Relaxed crystal structures

NbMoC (Fdd2), relaxed in r2SCAN:
{"group": "Fdd2", "cell": {"a": 9.616, "b": 10.761, "c": 6.095}, "sites": [["Nb", "16b", 0.1207, 0.0793, 0], ["Mo", "16b", 0.1202, 0.0761, 0.4935], ["C", "16b", 0.001, 0.2447, 0.4966]]}

TaMoB2 (Amm2), relaxed in r2SCAN:
{"group": "Amm2", "cell": {"a": 3.117, "b": 3.225, "c": 8.557}, "sites": [["Ta", "2a", 0, 0, 0], ["Mo", "2b", 0.5, 0, 0.2908], ["B", "2a", 0, 0, 0.7064], ["B", "2b", 0.5, 0, 0.587]]}

V3Mo2B6 (Cmmm), relaxed in r2SCAN:
{"group": "Cmmm", "cell": {"a": 3.018, "b": 21.65, "c": 3.079}, "sites": [["V", "2a", 0, 0, 0], ["V", "4j", 0, 0.1963, 0.5], ["Mo", "4i", 0, 0.3824, 0], ["B", "4i", 0, 0.2729, 0], ["B", "4j", 0, 0.0831, 0.5], ["B", "4j", 0, 0.4604, 0.5]]}
